Relaxed structures: Pd2Te3

Films of Pd2Te3 were cut with (11-20) or (10-11) faces. Each has the bulk's composition, and bare surfaces. The in-plane lattice was held at the bulk's, and all atoms relaxed.

Pd2Te3 (R-3m), relaxed in r2SCAN:
{"group": "R-3m", "cell": {"a": 4.061, "c": 50.743}, "sites": [["Pd", "6c", 0, 0, 0.0517], ["Pd", "6c", 0, 0, 0.1532], ["Te", "6c", 0, 0, 0.2546], ["Te", "6c", 0, 0, 0.3584], ["Te", "6c", 0, 0, 0.4628]]}

The (11-20) surface of Pd2Te3 (R-3m), 8.2 Å film, relaxed in r2SCAN:
40
Lattice="17.0742 0.0126 0 -0.9709 6.966 0 0 0 19.1872" pbc="T T F"
Te 15.281 1.002 6.385
Te 0.823 5.977 6.385
Te 3.492 1.442 6.45
Te 12.612 5.536 6.45
Te 10.173 0.174 6.797
Pd 13.946 3.216 6.761
Pd 2.157 3.762 6.761
Te 5.93 6.805 6.797
Pd 8.427 2.061 7.119
Pd 7.676 4.918 7.119
Te 6.053 2.97 7.884
Te 10.05 4.008 7.884
Te 12.739 1.831 8.595
Te 3.364 5.148 8.595
Pd 2.59 0.233 8.671
Te 0.821 2.284 8.656
Te 15.283 4.695 8.656
Pd 13.513 6.746 8.671
Pd 7.277 0.807 9.225
Pd 8.826 6.172 9.225
Pd 9.312 2.689 9.962
Pd 6.792 4.29 9.962
Te 15.768 1.212 10.531
Pd 13.999 3.263 10.516
Pd 2.105 3.716 10.516
Te 0.335 5.766 10.531
Te 3.85 1.665 10.592
Te 12.254 5.314 10.592
Te 10.536 0.525 11.303
Te 5.568 6.453 11.303
Pd 8.162 1.435 12.068
Pd 7.942 5.544 12.068
Pd 2.643 0.279 12.426
Te 6.416 3.322 12.391
Te 9.688 3.657 12.391
Pd 13.461 6.699 12.426
Te 13.097 2.053 12.737
Te 3.006 4.925 12.737
Te 1.308 2.494 12.802
Te 14.795 4.485 12.802

The (11-20) surface of Pd2Te3 (R-3m), 8.2 Å film, relaxed in PBEsol:
40
Lattice="16.5418 -0.0454 0 -0.9642 6.9182 0 0 0 19.1872" pbc="T T F"
Te 14.879 0.995 6.487
Te 3.4 1.415 6.47
Te 12.178 5.458 6.47
Te 0.698 5.878 6.487
Te 9.903 0.14 6.835
Pd 13.465 3.146 6.784
Pd 2.113 3.727 6.784
Te 5.674 6.733 6.835
Pd 8.166 2.031 7.128
Pd 7.412 4.842 7.128
Te 5.803 2.912 7.901
Te 9.775 3.961 7.901
Te 12.277 1.739 8.629
Te 0.777 2.294 8.632
Te 14.8 4.579 8.632
Te 3.3 5.134 8.629
Pd 2.515 0.241 8.681
Pd 13.062 6.632 8.681
Pd 7.052 0.773 9.242
Pd 8.526 6.1 9.242
Pd 9.008 2.641 9.945
Pd 6.57 4.232 9.945
Pd 13.544 3.173 10.506
Pd 2.033 3.7 10.506
Te 15.282 1.12 10.555
Te 3.783 1.675 10.559
Te 11.795 5.198 10.559
Te 0.295 5.753 10.555
Te 10.257 0.502 11.286
Te 5.321 6.371 11.286
Pd 7.894 1.383 12.06
Pd 7.683 5.49 12.06
Pd 2.595 0.268 12.403
Te 6.156 3.274 12.352
Te 9.421 3.599 12.352
Pd 12.983 6.605 12.403
Te 12.66 1.999 12.717
Te 1.18 2.419 12.7
Te 14.397 4.454 12.7
Te 2.918 4.874 12.717

The (10-11) surface of Pd2Te3 (R-3m), 14.3 Å film, relaxed in r2SCAN:
40
Lattice="17.0743 0.0109 0 -0.4854 4.0316 0 0 0 26.9851" pbc="T T F"
Te 10.177 3.27 6.809
Te 15.452 3.906 6.845
Te 4.126 0.497 7.52
Pd 14.253 1.716 7.803
Pd 9.348 1.126 8.019
Pd 2.379 2.331 8.305
Te 12.474 3.547 8.535
Te 0.971 0.117 8.825
Pd 7.653 2.966 8.887
Te 6.442 0.776 9.598
Te 10.161 1.223 10.496
Te 15.307 1.843 10.526
Te 3.196 2.43 10.891
Pd 8.602 3.081 11.416
Pd 13.683 3.693 11.544
Pd 2.053 0.247 11.86
Pd 7.279 0.876 12.211
Te 12.525 1.508 12.524
Te 0.285 2.079 12.647
Te 5.688 2.73 13.104
Te 9.438 3.181 13.881
Te 14.841 3.832 14.338
Te 3.086 0.372 14.461
Pd 8.332 1.003 14.774
Pd 13.558 1.633 15.125
Pd 1.443 2.219 15.442
Pd 6.524 2.831 15.569
Te 11.93 3.482 16.094
Te 0.305 0.037 16.459
Te 5.45 0.656 16.489
Te 9.169 1.104 17.387
Pd 7.473 2.945 18.098
Te 14.64 1.763 18.161
Te 2.651 2.364 18.45
Pd 12.747 3.58 18.681
Pd 6.263 0.754 18.967
Pd 1.358 0.164 19.182
Te 11.485 1.383 19.465
Te 16.748 2.017 20.14
Te 4.949 2.641 20.176

The (10-11) surface of Pd2Te3 (R-3m), 14.3 Å film, relaxed in PBEsol:
40
Lattice="16.5418 -0.0392 0 -0.4821 4.0039 0 0 0 26.9851" pbc="T T F"
Te 9.749 3.205 6.93
Te 14.823 3.816 7.043
Te 3.848 0.463 7.564
Pd 8.857 1.067 8.02
Pd 13.688 1.648 8.043
Pd 2.179 2.293 8.421
Pd 7.233 2.902 8.925
Te 11.976 3.473 8.874
Te 0.857 0.103 9.111
Te 6.075 0.731 9.716
Te 9.792 1.179 10.439
Te 14.825 1.785 10.585
Te 3.16 2.411 10.905
Pd 8.258 3.025 11.39
Pd 13.187 3.619 11.566
Pd 2.019 0.243 11.875
Pd 7.003 0.843 12.249
Te 12.024 1.448 12.564
Te 0.312 2.069 12.774
Te 5.453 2.688 13.181
Te 9.184 3.137 13.805
Te 14.325 3.756 14.211
Te 3.095 0.373 14.421
Pd 8.116 0.977 14.736
Pd 13.1 1.577 15.11
Pd 1.45 2.206 15.419
Pd 6.379 2.799 15.595
Te 11.477 3.413 16.08
Te 0.294 0.035 16.4
Te 5.327 0.641 16.546
Te 9.044 1.089 17.269
Te 14.262 1.717 17.874
Te 2.661 2.351 18.111
Pd 7.404 2.922 18.06
Pd 12.458 3.531 18.564
Pd 1.431 0.172 18.942
Pd 6.262 0.754 18.966
Te 11.271 1.357 19.422
Te -0.186 2.009 19.942
Te 4.888 2.62 20.055
